Relaxed surfaces of IrTe3 (P21/c)

Miller indices refer to the conventional cell with roughly a = 13.1 Å, b = 6.5 Å, c = 19.6 Å, beta = 132.6°. A slab's termination, or an adsorbate's site, needn't be the most stable one. Unless it was free, the lattice is the bulk crystal's, which may come from another functional.

A (10-1) slab (12 Ir and 36 Te atoms), relaxed in r2SCAN+rVV10:
48
Lattice="6.4721 0 0 0 14.4304 0 0 0 26.9432" pbc="T T F"
Te 5.697 1.479 7.282
Te 1.001 3.616 7.4
Te 1.839 8.907 7.723
Te 5.926 7.284 7.976
Te 2.445 0.809 8.73
Te 4.126 12.923 8.919
Ir 0.025 14.14 8.98
Te 4.224 3.891 9.173
Te 2.54 6.214 9.393
Ir 0.018 9.542 9.375
Ir 0.125 5.108 9.452
Te 4.004 9.674 10.116
Te 0.847 11.903 10.198
Ir 3.336 2.073 10.934
Te 5.735 0.956 11.06
Te 0.954 3.251 11.167
Ir 3.311 12.018 11.311
Ir 3.25 7.516 11.534
Te 5.657 6.329 11.61
Te 0.832 8.631 11.62
Te 2.486 14.358 12.269
Te 5.66 12.115 12.468
Te 4.091 3.374 13.229
Te 2.391 5.673 13.226
Te 4.081 8.757 13.718
Te 2.381 11.056 13.714
Te 0.812 2.315 14.475
Te 3.987 0.073 14.674
Te 5.64 5.8 15.323
Te 0.815 8.102 15.333
Ir 3.222 6.914 15.409
Ir 3.161 2.412 15.632
Te 5.518 11.179 15.776
Te 0.737 13.475 15.883
Ir 3.136 12.357 16.01
Te 5.625 2.527 16.746
Te 2.469 4.757 16.828
Ir 6.347 9.322 17.492
Ir 6.455 4.888 17.568
Te 3.932 8.216 17.55
Te 2.248 10.54 17.77
Ir 6.448 0.291 17.964
Te 2.346 1.507 18.024
Te 4.027 13.622 18.213
Te 0.546 7.146 18.967
Te 4.633 5.524 19.22
Te 5.471 10.814 19.543
Te 0.775 12.952 19.661

A (10-2) slab (24 Ir and 72 Te atoms), relaxed in r2SCAN+rVV10:
96
Lattice="6.4721 0 0 0 19.4553 0 0 0 32.7005" pbc="T T F"
Te 5.471 2.76 7.261
Te 4.237 12.488 7.261
Te 2.178 1.342 7.399
Te 1.058 11.069 7.399
Te 3.966 6.131 7.832
Te 5.743 15.858 7.832
Ir 3.117 3.693 8.085
Ir 0.12 13.42 8.085
Te 5.636 9.231 8.398
Te 4.072 18.959 8.398
Ir 6.331 0.626 8.53
Te 0.72 4.691 8.52
Ir 3.377 10.354 8.53
Te 2.516 14.419 8.52
Te 2.42 7.956 9.368
Te 0.816 17.684 9.368
Te 4.021 3.242 10.402
Te 5.687 12.97 10.402
Te 0.854 1.698 10.648
Te 2.382 11.425 10.648
Ir 6.42 4.169 11.03
Te 5.566 6.713 10.95
Ir 3.288 13.897 11.03
Te 4.142 16.441 10.95
Te 2.335 4.926 11.947
Ir 3.196 7.425 11.921
Te 0.901 14.654 11.947
Ir 0.04 17.153 11.921
Te 5.688 0.199 12.403
Te 4.02 9.926 12.403
Te 0.764 8.316 12.601
Te 2.472 18.044 12.601
Te 5.629 3.621 13.598
Te 4.079 13.348 13.598
Te 2.381 2.03 13.85
Te 0.855 11.758 13.85
Te 4.044 6.875 14.375
Te 5.664 16.603 14.375
Ir 0.035 1.232 14.719
Ir 3.201 10.96 14.719
Te 0.85 5.325 15.141
Ir 6.444 7.81 15.094
Te 2.386 15.052 15.141
Ir 3.264 17.538 15.094
Te 4.026 0.587 15.573
Te 5.682 10.315 15.573
Te 2.402 8.667 15.812
Te 0.834 18.395 15.812
Te 4.07 3.875 16.889
Te 5.638 13.603 16.889
Te 0.79 2.228 17.127
Te 2.446 11.955 17.127
Ir 0.028 4.732 17.607
Te 5.622 7.218 17.559
Ir 3.208 14.46 17.607
Te 4.086 16.945 17.559
Ir 3.271 1.582 17.981
Ir 6.437 11.31 17.981
Te 2.428 5.667 18.326
Te 0.808 15.395 18.326
Te 5.617 0.785 18.85
Te 4.091 10.513 18.85
Te 0.843 8.922 19.102
Te 2.393 18.649 19.102
Te 5.708 4.226 20.1
Te 4 13.954 20.1
Te 2.452 2.616 20.297
Te 0.784 12.344 20.297
Ir 3.276 5.117 20.779
Te 4.137 7.616 20.754
Ir 6.432 14.845 20.779
Te 5.571 17.344 20.754
Ir 0.052 8.373 21.671
Ir 3.184 18.101 21.671
Te 0.906 5.829 21.751
Te 2.33 15.557 21.751
Te 4.09 1.117 22.053
Te 5.618 10.845 22.053
Te 2.451 9.301 22.299
Te 0.785 19.028 22.299
Te 4.052 4.586 23.332
Te 5.656 14.314 23.332
Ir 3.095 2.189 24.171
Te 5.752 7.851 24.181
Ir 0.141 11.916 24.171
Te 3.956 17.579 24.181
Te 0.836 3.311 24.303
Te 2.4 13.039 24.303
Ir 3.356 8.85 24.615
Ir 6.353 18.577 24.615
Te 2.507 6.412 24.869
Te 0.729 16.14 24.869
Te 5.414 1.473 25.301
Te 4.294 11.201 25.301
Te 2.235 0.055 25.44
Te 1.001 9.782 25.44

A (001) slab (12 Ir and 36 Te atoms), relaxed in r2SCAN+rVV10:
48
Lattice="6.4721 0 0 0 13.1045 0 0 0 28.3201" pbc="T T F"
Te 3.98 12.93 7.164
Te 1.171 11.2 7.327
Te 0.865 1.267 7.444
Te 5.42 3.302 8.086
Ir 3.117 2.045 8.381
Ir 3.302 10.813 8.676
Te 5.755 6.855 8.931
Te 2.278 4.474 9.037
Te 5.766 10.625 9.447
Te 2.494 8.505 9.602
Ir 6.349 4.572 10.244
Te 4.09 1.181 10.579
Te 2.447 11.983 10.733
Ir 0.085 8.517 10.855
Te 3.949 4.728 11.356
Te 0.742 2.419 11.515
Te 4.116 8.57 11.941
Te 0.811 6.271 12.015
Ir 3.174 2.518 12.646
Te 5.646 12.087 12.917
Te 0.843 9.837 13.026
Ir 3.309 10.924 12.972
Te 5.55 2.316 13.804
Te 2.376 0.25 13.981
Te 5.612 6.274 14.339
Te 2.314 4.209 14.517
Ir 0.073 8.705 15.348
Te 4.079 9.792 15.294
Te 2.41 7.542 15.403
Ir 6.41 4.007 15.674
Te 4.047 0.253 16.305
Te 0.88 11.059 16.38
Te 3.978 4.105 16.805
Te 0.712 1.797 16.964
Ir 3.321 11.112 17.465
Te 5.683 7.646 17.587
Te 0.854 5.343 17.741
Ir 3.113 1.953 18.076
Te 5.73 11.124 18.718
Te 2.53 9.004 18.873
Te 5.514 2.05 19.283
Te 2.519 12.774 19.389
Ir 0.066 8.816 19.644
Ir 6.353 4.479 19.939
Te 2.184 3.223 20.234
Te 4.101 5.257 20.876
Te 4.407 8.429 20.994
Te 0.744 6.699 21.156

A (11-1) slab (24 Ir and 72 Te atoms), relaxed in r2SCAN+rVV10:
96
Lattice="14.4304 0 0 0.0504 14.6155 0 0 0 25.6782" pbc="T T F"
Te 13.568 5.03 7.223
Te 3.332 11.595 7.305
Te 7.513 11.146 7.394
Te 8.932 8.569 7.479
Te 7.899 4.849 7.768
Te 11.809 11.231 7.852
Te 11.867 13.983 8.235
Te 1.435 5.752 8.617
Te 6.254 13.424 8.649
Te 0.023 2.16 8.674
Te 1.105 12.639 8.677
Te 10.497 5.526 8.839
Te 4.025 8.552 8.924
Te 4.645 4.634 9.035
Ir 5.283 10.942 9.015
Te 8.63 1.341 9.099
Ir 12.363 3.672 9.125
Ir 9.466 10.514 9.141
Ir 14.012 10.509 9.138
Te 12.977 8.077 9.209
Te 3.347 0.849 9.293
Ir 2.346 3.307 9.259
Ir 6.865 3.222 9.444
Te 7.302 7.244 9.703
Te 1.573 9.295 10.348
Te 11.004 1.954 10.602
Te 7.255 10.072 10.553
Te 9.639 12.7 10.669
Ir 4.861 6.712 10.821
Ir 0.385 6.97 10.797
Te 10.704 8.797 10.809
Ir 7.541 14.276 10.807
Te 5.629 1.514 10.92
Ir 2.107 13.69 10.942
Ir 12.003 14.011 10.86
Te 14.312 0.597 11.055
Ir 9.404 6.464 11.104
Te 3.941 11.808 11.067
Te 13.576 4.679 11.157
Te 12.967 11.583 11.192
Te 8.196 4.131 11.446
Te 2.27 3.378 11.761
Te 2.549 6.176 12.103
Te 4.842 8.774 12.396
Te 6.227 12.72 12.471
Te 5.814 5.019 12.665
Te 11.278 5.416 12.677
Te 0.836 12.162 12.751
Te 13.645 8.185 12.927
Te 3.153 0.316 13.001
Te 8.616 0.713 13.014
Te 8.254 7.628 13.207
Te 9.638 11.574 13.282
Te 11.932 14.172 13.575
Te 12.16 2.354 13.917
Te 6.235 1.601 14.232
Te 0.855 1.053 14.521
Te 1.514 8.764 14.486
Te 0.119 5.135 14.624
Te 10.54 8.539 14.611
Ir 5.077 13.884 14.574
Ir 12.374 6.657 14.736
Te 8.801 4.218 14.759
Ir 2.478 6.337 14.818
Ir 6.94 6.071 14.871
Te 3.777 11.551 14.869
Ir 14.096 13.377 14.881
Ir 9.62 13.635 14.858
Te 4.842 7.648 15.009
Te 3.426 3.778 15.076
Te 7.226 10.275 15.125
Te 12.908 11.053 15.33
Te 7.178 13.103 15.975
Ir 7.565 2.509 16.234
Ir 12.084 2.425 16.419
Te 11.083 4.883 16.386
Ir 0.469 9.839 16.54
Ir 5.015 9.834 16.537
Te 1.503 12.27 16.469
Te 9.785 1.098 16.643
Ir 2.067 2.06 16.553
Te 5.801 4.391 16.579
Ir 9.198 9.406 16.664
Te 3.934 0.206 16.839
Te 10.456 11.795 16.754
Te 14.408 3.572 17.005
Te 8.227 6.924 17.029
Te 13.376 7.708 17.002
Te 13.046 14.596 17.061
Te 2.613 6.365 17.443
Te 2.672 9.116 17.826
Te 6.531 0.883 17.911
Te 5.549 11.779 18.199
Te 6.968 9.201 18.285
Te 11.149 8.753 18.373
Te 0.862 0.702 18.456

A (11-1) slab (24 Ir and 72 Te atoms), relaxed in r2SCAN+rVV10:
96
Lattice="14.4304 0 0 0.0504 14.6155 0 0 0 25.6782" pbc="T T F"
Te 13.569 5.043 7.229
Te 3.339 11.587 7.3
Te 9.018 8.594 7.431
Te 7.535 11.115 7.382
Te 7.906 4.836 7.758
Te 11.818 11.233 7.85
Te 11.889 13.986 8.23
Te 1.437 5.756 8.626
Te 6.263 13.418 8.64
Te 0.023 2.169 8.675
Te 1.114 12.633 8.673
Te 10.487 5.534 8.847
Te 4.031 8.544 8.936
Te 4.65 4.636 9.042
Ir 5.292 10.936 9.006
Te 8.629 1.343 9.095
Ir 12.362 3.683 9.127
Ir 9.485 10.525 9.15
Ir 14.02 10.506 9.139
Te 12.978 8.079 9.218
Te 3.35 0.85 9.287
Ir 2.35 3.311 9.263
Ir 6.867 3.225 9.448
Te 7.288 7.246 9.697
Te 1.582 9.293 10.353
Te 7.264 10.06 10.532
Te 11.006 1.956 10.6
Te 9.647 12.707 10.664
Ir 4.872 6.715 10.835
Ir 0.381 6.973 10.807
Te 10.704 8.8 10.814
Ir 7.542 14.277 10.801
Te 5.63 1.511 10.915
Ir 2.113 13.688 10.937
Ir 12.012 14.016 10.855
Te 14.319 0.599 11.051
Ir 9.395 6.475 11.11
Te 3.951 11.81 11.053
Te 13.569 4.685 11.164
Te 12.969 11.586 11.188
Te 8.195 4.139 11.45
Te 2.26 3.377 11.765
Te 2.546 6.17 12.109
Te 4.848 8.774 12.415
Te 6.238 12.711 12.464
Te 5.814 5.017 12.672
Te 11.268 5.42 12.682
Te 0.839 12.161 12.745
Te 13.641 8.187 12.933
Te 3.163 0.311 12.996
Te 8.616 0.715 13.006
Te 8.242 7.636 13.214
Te 9.633 11.573 13.263
Te 11.935 14.177 13.569
Te 12.17 2.355 13.913
Te 6.236 1.593 14.229
Te 0.862 1.047 14.515
Te 1.512 8.762 14.49
Te 0.111 5.132 14.627
Te 10.53 8.538 14.625
Ir 5.086 13.873 14.568
Ir 12.368 6.659 14.741
Te 8.8 4.221 14.763
Ir 2.469 6.332 14.823
Ir 9.609 13.632 14.843
Ir 6.938 6.071 14.877
Te 3.777 11.548 14.864
Ir 14.1 13.375 14.871
Te 4.834 7.64 15.014
Te 3.425 3.776 15.078
Te 7.217 10.288 15.147
Te 12.899 11.055 15.325
Te 7.193 13.102 15.981
Ir 7.563 2.507 16.23
Ir 12.081 2.421 16.415
Te 11.08 4.882 16.391
Ir 0.46 9.842 16.539
Ir 4.996 9.822 16.529
Te 1.503 12.269 16.46
Te 9.78 1.096 16.637
Ir 2.068 2.049 16.551
Te 5.801 4.389 16.583
Ir 9.189 9.412 16.672
Te 10.45 11.804 16.742
Te 3.944 0.198 16.832
Te 14.407 3.563 17.003
Te 8.218 6.93 17.039
Te 13.367 7.714 17.005
Te 13.044 14.591 17.052
Te 2.592 6.362 17.448
Te 2.663 9.115 17.828
Te 6.524 0.896 17.92
Te 5.463 11.754 18.247
Te 6.946 9.233 18.296
Te 0.861 0.689 18.45
Te 11.142 8.761 18.378
